Relaxed crystal structures

TlOF (Pnma), relaxed in r2SCAN:
{"group": "Pnma", "cell": {"a": 7.148, "b": 4.071, "c": 5.544}, "sites": [["Tl", "4c", 0.1332, 0.25, 0.2082], ["O", "4c", 0.3628, 0.25, 0.4481], ["F", "4c", 0.3996, 0.25, 0.9368]]}

NaAgF4 (I4/mcm), relaxed in PBEsol:
{"group": "I4/mcm", "cell": {"a": 5.552, "c": 10.512}, "sites": [["Na", "4a", 0, 0, 0.25], ["Ag", "4d", 0, 0.5, 0], ["F", "16l", 0.1769, 0.6769, 0.1266]]}

TlAgO2F2 (P-1), relaxed in r2SCAN:
{"group": "P-1", "cell": {"a": 3.587, "b": 4.565, "c": 5.382, "alpha": 100.99, "beta": 102.06, "gamma": 87.92}, "sites": [["Tl", "1a", 0, 0, 0], ["Ag", "1h", 0.5, 0.5, 0.5], ["O", "2i", 0.5148, 0.1265, 0.2503], ["F", "2i", 0.0336, 0.6057, 0.2614]]}

TlOF (C2/c), relaxed in r2SCAN:
{"group": "C2/c", "cell": {"a": 5.611, "b": 5.654, "c": 5.527, "beta": 102.9}, "sites": [["Tl", "4c", 0.25, 0.25, 0], ["O", "4e", 0, 0.5538, 0.25], ["F", "4e", 0, 0.0562, 0.25]]}

KAg2F7 (C2), relaxed in PBEsol:
{"group": "C2", "cell": {"a": 11, "b": 8.532, "c": 3.793, "beta": 112.5}, "sites": [["K", "2a", 0, 0.48, 0], ["Ag", "4c", 0.181, 0.8838, 0.1818], ["F", "2a", 0, -0.0291, 0], ["F", "4c", 0.3619, 0.8284, 0.3352], ["F", "4c", 0.2342, 0.0252, 0.6029], ["F", "4c", 0.1268, 0.7338, 0.7758]]}
